Relaxed structures: NiSn with Au on 1 of 10 Ni sites

The cell and atoms relaxed within their starting symmetry. The learned potential PET-MAD chose the sites of any additives.

The crystal (AuNi9Sn10), relaxed in r2SCAN:
{"group": "P-1", "cell": {"a": 6.458, "b": 6.913, "c": 8.582, "alpha": 66.34, "beta": 88.02, "gamma": 90.0}, "sites": [["Au", "1h", 0.5, 0.5, 0.5], ["Ni", "1b", 0, 0, 0.5], ["Ni", "2i", 0.0992, 0.2988, 0.9008], ["Ni", "2i", 0.1992, 0.6069, 0.2932], ["Ni", "2i", 0.2988, 0.8987, 0.7005], ["Ni", "2i", 0.3997, 0.2058, 0.0981], ["Sn", "2i", 0.0489, 0.9844, 0.1989], ["Sn", "2i", 0.1299, 0.621, 0.6047], ["Sn", "2i", 0.2484, 0.5839, 0.9978], ["Sn", "2i", 0.3442, 0.2016, 0.3951], ["Sn", "2i", 0.4464, 0.1667, 0.814]]}
